Relaxed structures from a DFT study of Nb on Hf's site in a stack of monoclinic HfO2(010) between TiN(001) electrodes with 3.7 more O per nm²

They can include metastable forms and reference structures, such as a clean host or a free molecule. Learned potentials proposed many of the starting structures, and made any amorphous part.

A periodic cell (Hf55N60NbO120Ti60), relaxed in r2SCAN:
296
Lattice="10.59 0 0 3.6134 10.0883 0 -0.6001 1.0899 30.2853" pbc="T T T"
N 8.742 0.358 0.037
N 4.663 1.212 0.095
N 11.128 2.064 0.089
N 7.008 2.895 0.097
N 2.919 3.761 0.055
N 9.377 4.549 0.117
N 11.785 6.218 0.076
N 7.647 7.095 0.092
N 3.513 7.973 0.061
N 10.001 8.758 0.131
N 5.895 9.665 0.083
N 5.291 5.442 0.158
N 6.711 0.794 2.12
N 2.594 1.645 2.112
N 9.073 2.471 2.115
N 4.958 3.315 2.118
N 11.446 4.155 2.117
N 3.226 5.852 2.126
N 9.699 6.661 2.119
N 5.587 7.541 2.116
N 12.057 8.349 2.109
N 7.954 9.201 2.143
N 3.834 10.051 2.108
Ti 8.762 0.363 2.152
Ti 4.657 1.2 2.176
Ti 11.127 2.061 2.152
Ti 7.015 2.907 2.183
Ti 2.9 3.748 2.165
Ti 9.387 4.562 2.179
N 7.327 4.997 2.15
Ti 5.283 5.432 2.191
Ti 11.759 6.241 2.177
Ti 7.639 7.101 2.189
Ti 3.526 7.965 2.168
Ti 10.003 8.768 2.184
Ti 5.896 9.644 2.164
Ti 9.078 2.466 4.244
Ti 4.958 3.314 4.24
Ti 12.057 8.37 4.23
N 8.761 0.375 4.266
Ti 6.71 0.79 4.28
N 4.65 1.216 4.269
Ti 2.59 1.641 4.255
N 11.128 2.059 4.265
N 7.019 2.892 4.278
N 2.907 3.743 4.258
Ti 11.446 4.152 4.289
N 9.386 4.57 4.274
Ti 7.328 4.982 4.307
N 5.276 5.42 4.269
Ti 3.222 5.848 4.292
N 11.752 6.261 4.264
Ti 9.691 6.669 4.265
N 7.641 7.097 4.265
Ti 5.586 7.536 4.25
N 3.526 7.952 4.253
N 10.007 8.777 4.276
Ti 7.956 9.208 4.292
N 5.895 9.629 4.256
Ti 3.835 10.057 4.295
Ti 7.645 7.081 6.343
Ti 3.506 7.965 6.343
Ti 8.759 0.372 6.382
N 6.706 0.789 6.426
Ti 4.649 1.237 6.363
N 2.591 1.638 6.413
Ti 0.535 2.075 6.379
N 9.08 2.468 6.433
Ti 7.02 2.88 6.372
N 4.959 3.318 6.399
Ti 2.912 3.743 6.351
N 11.447 4.172 6.425
Ti 9.387 4.553 6.368
N 7.329 4.977 6.434
Ti 5.279 5.403 6.353
N 3.214 5.857 6.409
Ti 11.734 6.281 6.356
N 9.688 6.667 6.419
N 5.588 7.523 6.399
N 12.052 8.368 6.41
Ti 10.014 8.773 6.369
N 7.958 9.206 6.417
Ti 5.906 9.626 6.352
N 3.84 10.052 6.409
N 4.637 1.22 8.446
N 2.912 3.755 8.403
N 7.612 7.085 8.398
N 3.522 7.971 8.382
N 5.905 9.619 8.443
N 8.767 0.361 8.455
Ti 2.56 1.59 8.545
N 0.564 2.075 8.484
N 7.017 2.857 8.456
N 9.409 4.541 8.479
N 5.263 5.43 8.466
Ti 3.25 5.955 8.479
N 11.722 6.305 8.467
Ti 5.677 7.519 8.501
N 9.993 8.762 8.47
Ti 7.966 9.246 8.542
Ti 3.818 9.961 8.499
Ti 6.747 0.847 8.563
Ti 4.847 3.333 8.647
Ti 11.505 4.235 8.568
Ti 7.284 4.905 8.572
Ti 9.63 6.615 8.559
Ti 9.178 2.486 8.673
Ti 11.959 8.347 8.708
O 4.786 3.279 10.462
O 1.272 4.282 10.541
O 7.298 4.504 10.504
O 3.197 6.506 10.492
O 9.247 6.643 10.47
O 5.717 7.652 10.491
O 8.162 9.322 10.518
O 6.997 0.928 10.58
O 2.341 1.491 10.557
O 9.451 2.218 10.587
O 11.689 8.565 10.609
O 3.61 9.694 10.581
Hf 0.774 2.505 11.443
Hf 6.389 2.73 11.43
Nb 4.205 7.987 11.417
Hf 9.776 8.354 11.445
Hf 12.417 10.444 11.627
Hf 7.105 10.472 11.876
Hf 2.552 5.276 11.982
Hf 8.1 5.605 11.973
O 5.059 1.505 12.551
O 10.285 1.399 12.772
O 4.178 6.596 12.772
O 9.574 6.804 12.848
O 5.657 9.162 12.779
O 10.995 9.266 12.941
O 7.675 1.702 13.004
O 1.15 3.941 12.998
O 6.531 4.093 12.98
O 9.114 4.266 13.031
O 3.003 9.002 12.955
O 2.318 1.593 13.135
O 3.76 4.142 13.093
O 8.35 9.152 13.051
O 12.185 6.504 13.2
O 6.873 6.598 13.18
Hf 5.264 5.394 14.017
Hf 10.563 5.442 14.038
Hf 4.423 10.395 14.021
Hf 9.73 10.521 14.019
Hf 7.922 3.216 14.449
Hf 12.339 8.215 14.448
Hf 2.578 3.153 14.505
Hf 7.07 8.192 14.452
O 0.932 2.021 15.231
O 6.236 2.117 15.154
O 5.392 7.115 15.18
O 10.722 7.119 15.242
O 9.348 4.534 15.542
O 3.18 9.554 15.498
O 5.86 9.575 15.516
O 8.508 9.599 15.524
O 11.137 9.615 15.54
O 1.391 4.539 15.566
O 4.056 4.529 15.56
O 6.7 4.566 15.566
O 3.594 2.041 15.855
O 8.852 2.063 15.853
O 2.733 7.101 15.855
O 8.031 7.119 15.864
Hf 10.551 3.131 16.609
Hf 5.267 3.154 16.616
Hf 4.413 8.171 16.598
Hf 9.716 8.208 16.608
Hf 2.659 5.418 17.048
Hf 7.119 10.451 17.036
Hf 12.4 10.466 17.046
Hf 7.96 5.423 17.056
O 5.204 1.436 17.742
O 10.477 1.435 17.757
O 4.358 6.481 17.751
O 9.648 6.493 17.756
O 1.223 4.026 18.085
O 6.522 4.033 18.091
O 3.027 9.065 18.14
O 5.679 9.073 18.062
O 10.976 9.083 18.078
O 3.872 4.02 18.158
O 9.162 4.028 18.161
O 8.324 9.07 18.152
O 2.556 1.437 18.482
O 7.846 1.448 18.491
O 7.006 6.486 18.493
O 12.304 6.482 18.493
Hf 5.299 5.411 19.201
Hf 10.592 5.414 19.197
Hf 4.46 10.451 19.187
Hf 9.755 10.464 19.201
Hf 2.595 3.148 19.626
Hf 7.893 3.16 19.64
Hf 7.054 8.2 19.625
Hf 12.348 8.197 19.63
O 0.891 2.075 20.33
O 6.181 2.088 20.338
O 5.345 7.126 20.328
O 10.638 7.129 20.328
O 1.374 4.528 20.745
O 4.025 4.542 20.668
O 9.324 4.545 20.678
O 3.188 9.582 20.659
O 5.83 9.579 20.727
O 8.479 9.591 20.662
O 11.127 9.586 20.737
O 6.671 4.54 20.758
O 3.531 2.086 21.079
O 8.852 2.085 21.063
O 2.701 7.118 21.067
O 7.996 7.129 21.068
Hf 10.539 3.145 21.782
Hf 5.229 3.16 21.789
Hf 4.391 8.189 21.77
Hf 9.693 8.195 21.78
Hf 2.632 5.405 22.22
Hf 7.937 5.442 22.228
Hf 7.082 10.457 22.212
Hf 12.392 10.476 22.217
O -0.114 1.458 22.969
O 5.141 1.482 22.963
O 4.32 6.49 22.956
O 9.621 6.51 22.966
O 5.648 9.052 23.249
O 1.21 3.999 23.286
O 3.839 4.01 23.294
O 6.491 4.036 23.304
O 9.167 4.058 23.319
O 3.002 9.075 23.282
O 8.299 9.081 23.258
O 10.964 9.072 23.26
O 7.805 1.507 23.582
O 1.633 6.493 23.588
O 6.958 6.499 23.636
O 2.501 1.405 23.673
Hf 9.775 10.465 24.319
Hf 5.283 5.42 24.368
Hf 10.603 5.402 24.381
Hf 4.428 10.386 24.377
Hf 2.616 3.091 24.806
Hf 7.93 3.204 24.798
Hf 7.102 8.223 24.817
Hf 12.377 8.169 24.801
O 5.487 7.008 25.636
O 10.769 7.106 25.636
O 6.405 1.949 25.678
O 8.585 9.526 25.727
O 1.053 1.815 25.819
O 3.999 4.457 25.766
O 3.251 9.32 25.793
O 11.206 9.687 25.831
O 1.354 4.342 25.888
O 9.364 4.568 25.858
O 5.818 9.515 25.852
O 9.037 2.089 26.038
O 6.693 4.45 26.046
O 2.782 6.791 25.985
O 8.21 7.077 26.025
O 3.653 2.021 26.285
Hf 9.782 8.36 26.829
Hf 5.222 3.137 26.941
Hf 4.259 7.978 26.856
Hf 10.501 3.146 27.195
Hf 7.961 1.042 27.413
Hf 2.538 5.247 27.39
Hf 8.131 5.579 27.36
Hf 5.926 10.879 27.398
O 9.9 1.26 28.234
O 1.722 2.61 28.248
O 11.181 5.055 28.211
O 6.335 2.013 28.272
O 8.71 3.755 28.266
O 4.154 4.281 28.307
O 5.029 9.098 28.329
O 11.085 9.353 28.291
O 6.521 6.028 28.366
O 3.068 6.965 28.361
O 9.113 7.239 28.36
O 7.523 10.337 28.373
Ti 10.939 5.264 30.117
Ti 3.152 11.124 30.148
Ti 6.623 6.107 30.179
Ti 7.462 10.277 30.182
Ti 6.134 1.927 30.265
Ti 1.958 2.68 30.258
Ti 8.497 3.631 30.257
Ti 4.342 4.36 30.281
Ti 2.682 6.993 30.252
Ti 9.059 7.671 30.26
Ti 5.018 8.71 30.251
Ti 11.407 9.378 30.256

A periodic cell (Hf55N60NbO120Ti60), relaxed in r2SCAN:
296
Lattice="10.59 0 0 3.6134 10.0883 0 -0.6001 1.0899 30.2853" pbc="T T T"
N 8.735 0.365 0.043
Ti 4.935 3.274 -0.001
N 4.653 1.221 0.101
N 11.12 2.073 0.1
N 7.002 2.901 0.102
N 2.912 3.764 0.06
N 9.371 4.554 0.12
N 11.776 6.225 0.08
N 7.638 7.102 0.097
N 3.506 7.982 0.067
N 9.995 8.765 0.136
N 5.888 9.67 0.091
N 5.284 5.449 0.163
N 6.701 0.802 2.126
N 2.584 1.652 2.124
N 9.065 2.478 2.127
N 4.949 3.322 2.125
N 11.437 4.161 2.127
N 3.217 5.859 2.127
N 9.689 6.668 2.121
N 5.578 7.55 2.119
N 12.049 8.357 2.112
N 7.945 9.209 2.147
N 3.826 10.061 2.116
Ti 8.754 0.371 2.158
Ti 4.648 1.208 2.182
Ti 11.118 2.07 2.155
Ti 7.006 2.914 2.188
Ti 2.893 3.756 2.17
Ti 9.379 4.568 2.183
N 7.319 5.003 2.154
Ti 5.275 5.44 2.197
Ti 11.75 6.25 2.182
Ti 7.63 7.109 2.194
Ti 3.517 7.97 2.174
Ti 9.993 8.774 2.19
Ti 5.886 9.652 2.172
Ti 4.948 3.32 4.249
Ti 12.047 8.379 4.235
N 8.751 0.384 4.273
Ti 6.7 0.8 4.282
N 4.639 1.224 4.279
Ti 2.578 1.653 4.272
N 11.118 2.068 4.279
Ti 9.068 2.474 4.265
N 7.007 2.901 4.286
N 2.896 3.751 4.27
Ti 11.437 4.158 4.304
N 9.376 4.578 4.277
Ti 7.317 4.989 4.307
N 5.265 5.428 4.274
Ti 3.212 5.854 4.282
N 11.741 6.269 4.266
Ti 9.681 6.677 4.264
N 7.63 7.106 4.266
Ti 5.575 7.546 4.259
N 3.516 7.961 4.256
N 9.996 8.786 4.279
Ti 7.944 9.219 4.293
N 5.885 9.639 4.265
Ti 3.825 10.069 4.3
Ti 7.632 7.094 6.339
Ti 3.498 7.972 6.342
Ti 8.748 0.373 6.387
N 6.693 0.797 6.431
Ti 4.631 1.243 6.378
N 2.577 1.651 6.434
Ti 11.119 2.085 6.409
N 9.066 2.478 6.443
Ti 7.001 2.885 6.382
N 4.948 3.325 6.409
Ti 2.906 3.753 6.366
N 11.436 4.183 6.425
Ti 9.371 4.572 6.369
N 7.315 4.987 6.434
Ti 5.264 5.414 6.353
N 3.204 5.867 6.417
Ti 11.729 6.293 6.353
N 9.678 6.68 6.416
N 5.576 7.533 6.399
N 12.041 8.377 6.409
Ti 9.999 8.784 6.368
N 7.944 9.216 6.423
Ti 5.895 9.64 6.36
N 3.829 10.063 6.418
N 8.754 0.362 8.448
N 2.905 3.775 8.418
N 7.603 7.093 8.392
N 3.511 7.976 8.374
N 4.623 1.222 8.463
N 6.998 2.859 8.484
Ti 11.483 4.269 8.543
N 9.39 4.563 8.469
N 5.253 5.439 8.463
Ti 3.246 5.968 8.528
N 11.713 6.324 8.455
Ti 5.661 7.525 8.497
N 9.982 8.769 8.472
N 5.891 9.636 8.457
Ti 3.804 9.969 8.511
Ti 6.729 0.829 8.578
Ti 2.545 1.602 8.564
N 0.544 2.1 8.583
Ti 9.133 2.5 8.618
Ti 7.276 4.931 8.575
Ti 9.615 6.635 8.56
Ti 7.95 9.251 8.565
Ti 4.849 3.342 8.664
Ti 11.959 8.349 8.71
O 4.837 3.276 10.473
O 11.81 4.38 10.515
O 7.303 4.554 10.488
O 3.228 6.484 10.487
O 9.247 6.654 10.462
O 5.721 7.629 10.467
O 8.14 9.304 10.519
O 6.972 0.848 10.576
O 2.314 1.557 10.633
O 9.278 2.241 10.583
O 11.695 8.542 10.605
O 3.594 9.663 10.561
Hf 0.63 2.573 11.248
Hf 6.486 2.719 11.372
Hf 9.775 8.365 11.436
Nb 4.269 8.013 11.465
Hf 12.422 10.401 11.633
Hf 3.517 0.433 11.883
Hf 2.571 5.255 11.969
Hf 8.119 5.61 11.979
O 5.145 1.498 12.495
O 10.416 1.383 12.663
O 5.627 9.13 12.723
O 4.187 6.586 12.772
O 9.597 6.795 12.838
O 1.193 3.869 12.945
O 10.996 9.25 12.937
O 7.739 1.679 13.008
O 6.569 4.08 12.954
O 9.149 4.247 13.007
O 2.986 9.015 12.958
O 8.348 9.157 13.05
O 3.789 4.127 13.091
O 12.209 6.474 13.202
O 6.887 6.596 13.179
O 2.549 1.423 13.38
Hf 5.284 5.375 14.008
Hf 10.595 5.414 14.02
Hf 4.452 10.41 14.022
Hf 9.737 10.52 14.006
Hf 7.934 3.212 14.438
Hf 12.347 8.202 14.448
Hf 2.606 3.136 14.498
Hf 7.08 8.191 14.456
O 6.223 2.126 15.127
O 0.902 2.039 15.195
O 5.397 7.107 15.167
O 10.723 7.107 15.225
O 9.353 4.531 15.525
O 3.196 9.552 15.492
O 5.865 9.555 15.528
O 8.517 9.604 15.522
O 11.149 9.607 15.536
O 1.396 4.538 15.553
O 4.071 4.529 15.556
O 6.711 4.564 15.557
O 3.57 2.075 15.936
O 8.843 2.065 15.863
O 2.738 7.099 15.859
O 8.036 7.123 15.863
Hf 5.276 3.149 16.621
Hf 10.556 3.135 16.603
Hf 4.425 8.166 16.593
Hf 9.73 8.204 16.599
Hf 2.671 5.408 17.041
Hf 7.132 10.447 17.041
Hf 12.414 10.46 17.041
Hf 7.969 5.42 17.05
O 5.235 1.422 17.734
O 10.502 1.427 17.739
O 4.372 6.474 17.745
O 9.663 6.485 17.744
O 1.235 4.02 18.079
O 6.535 4.031 18.089
O 3.04 9.06 18.141
O 5.69 9.067 18.066
O 10.99 9.076 18.073
O 3.886 4.019 18.165
O 9.172 4.025 18.156
O 8.34 9.061 18.154
O 2.58 1.421 18.509
O 7.871 1.437 18.503
O 1.728 6.474 18.494
O 7.02 6.482 18.493
Hf 5.308 5.409 19.201
Hf 10.603 5.411 19.192
Hf 4.47 10.448 19.187
Hf 9.77 10.456 19.201
Hf 2.605 3.145 19.627
Hf 7.902 3.156 19.638
Hf 7.062 8.199 19.624
Hf 12.359 8.192 19.627
O 0.891 2.077 20.325
O 6.186 2.087 20.333
O 5.352 7.125 20.328
O 10.643 7.128 20.322
O 1.381 4.527 20.746
O 4.033 4.541 20.672
O 9.332 4.543 20.676
O 3.196 9.581 20.66
O 5.837 9.575 20.732
O 8.487 9.591 20.664
O 11.137 9.58 20.739
O 6.68 4.537 20.759
O 3.534 2.089 21.09
O 8.855 2.087 21.071
O 2.707 7.117 21.069
O 8.003 7.129 21.071
Hf 10.545 3.144 21.782
Hf 5.237 3.158 21.789
Hf 4.399 8.188 21.77
Hf 9.701 8.193 21.78
Hf 2.639 5.404 22.221
Hf 7.943 5.441 22.229
Hf 7.089 10.456 22.214
Hf 12.399 10.475 22.219
O -0.105 1.456 22.969
O 5.151 1.48 22.963
O 4.327 6.489 22.957
O 9.629 6.507 22.965
O 1.215 3.998 23.288
O 3.846 4.01 23.298
O 6.496 4.034 23.307
O 9.173 4.057 23.322
O 3.008 9.074 23.285
O 5.653 9.05 23.253
O 8.306 9.079 23.261
O 10.97 9.07 23.263
O 7.813 1.504 23.588
O 1.64 6.49 23.592
O 6.964 6.497 23.639
O 2.51 1.402 23.681
Hf 9.781 10.464 24.322
Hf 5.287 5.419 24.37
Hf 10.607 5.401 24.384
Hf 4.434 10.385 24.379
Hf 2.619 3.093 24.808
Hf 7.933 3.205 24.8
Hf 7.105 8.224 24.818
Hf 12.381 8.17 24.802
O 5.489 7.009 25.637
O 10.772 7.105 25.638
O 6.407 1.949 25.684
O 8.588 9.527 25.73
O 1.053 1.816 25.822
O 4 4.459 25.769
O 3.254 9.32 25.796
O 11.209 9.686 25.837
O 1.355 4.342 25.892
O 9.364 4.569 25.862
O 5.821 9.514 25.858
O 9.038 2.09 26.042
O 6.694 4.452 26.05
O 2.785 6.792 25.989
O 8.213 7.077 26.026
O 3.653 2.023 26.29
Hf 9.784 8.359 26.831
Hf 5.222 3.14 26.944
Hf 4.261 7.978 26.858
Hf 10.498 3.148 27.198
Hf 7.957 1.048 27.416
Hf 2.537 5.251 27.393
Hf 8.126 5.582 27.364
Hf 5.925 10.884 27.399
O 9.893 1.267 28.242
O 11.178 5.06 28.214
O 6.331 2.018 28.278
O 1.716 2.612 28.255
O 8.707 3.76 28.27
O 4.151 4.285 28.311
O 5.024 9.104 28.334
O 11.081 9.358 28.297
O 6.516 6.034 28.37
O 3.063 6.97 28.366
O 9.107 7.245 28.364
O 7.519 10.344 28.381
Ti 10.933 5.27 30.117
Ti 6.614 6.115 30.184
Ti 5.012 8.718 30.248
Ti 7.452 10.285 30.189
Ti 3.143 11.129 30.159
Ti 6.128 1.933 30.273
Ti 1.953 2.686 30.264
Ti 8.489 3.64 30.26
Ti 2.675 7.001 30.26
Ti 9.053 7.677 30.264
Ti 11.397 9.384 30.255
